Relaxed point defects in SeNaCs3 (Pm-3m)

Each is one defect in a periodic cell, named by the atoms that it adds and removes. Nearby atoms may have rearranged, and its site needn't be the most stable one. Unless it was free, the lattice is the bulk crystal's, which may come from another functional.

One Cs vacancy (Cs35Na12Se12, net moment 1 μB), relaxed in r2SCAN+rVV10:
59
Lattice="7.0129 14.0258 7.0129 0 -7.0129 -21.0387 -21.0387 -7.0129 0" pbc="T T T"
Cs -7.094 -7.021 -17.55
Cs -14.026 -7.013 -17.532
Na -3.506 -3.506 -17.532
Na -17.502 -10.299 -17.311
Cs -3.424 -0.033 -14.084
Cs -10.485 -7.221 -14.024
Se -6.998 -6.953 -14.038
Se -13.957 -6.95 -14.004
Cs 0.093 -3.493 -14.021
Cs -13.561 -3.399 -14.016
Cs -7.408 -3.408 -14.032
Se -6.806 0.004 -14.023
Se 0.104 0.009 -13.998
Cs 0 3.506 -14.026
Cs -17.443 -6.823 -13.947
Na -3.567 -3.445 -10.559
Cs -13.605 0.011 -10.623
Cs -7.371 0.003 -10.609
Cs -13.927 -7.017 -10.482
Cs -0.019 0.017 -10.494
Na -3.587 3.432 -10.547
Na 3.576 3.574 -10.532
Na -10.498 -3.718 -10.292
Cs -17.536 -6.973 -7.175
Cs 3.519 7.158 -7.161
Se -14.007 0.009 -7.08
Se -7.02 0.002 -7.064
Cs -14.026 -3.506 -7.013
Cs -7.057 -3.527 -6.994
Cs -3.506 0 -7.013
Se 0.007 -0.002 -6.962
Cs -7.027 3.528 -6.996
Cs 0.044 3.527 -7.032
Cs -10.516 -0.04 -6.851
Na -17.554 -3.295 -3.734
Na -10.589 -3.574 -3.494
Cs -14.125 0.004 -3.543
Cs -6.994 -0.017 -3.532
Na -3.446 3.445 -3.467
Na -10.519 3.506 -3.506
Cs 0 7.013 -3.506
Cs 0.359 -0.003 -3.417
Cs -10.609 -0.19 -0.079
Cs -14.49 -3.613 -0.01
Se -14.094 -0.063 -0.022
Se -7.117 -0.009 -0.028
Se -0.207 -0.004 -0.002
Cs 0.396 3.408 0.007
Cs -14.012 3.485 -0.017
Cs -7.105 3.493 -0.005
Se -0.015 6.953 0.012
Cs 3.472 7.221 -0.002
Cs -3.589 0.033 0.058
Cs -3.519 6.868 0.148
Se -7.031 7.003 0.067
Na -10.549 3.286 3.285
Cs 0.081 7.021 3.524
Na 3.587 10.594 3.534
Cs -7.434 7.002 3.61
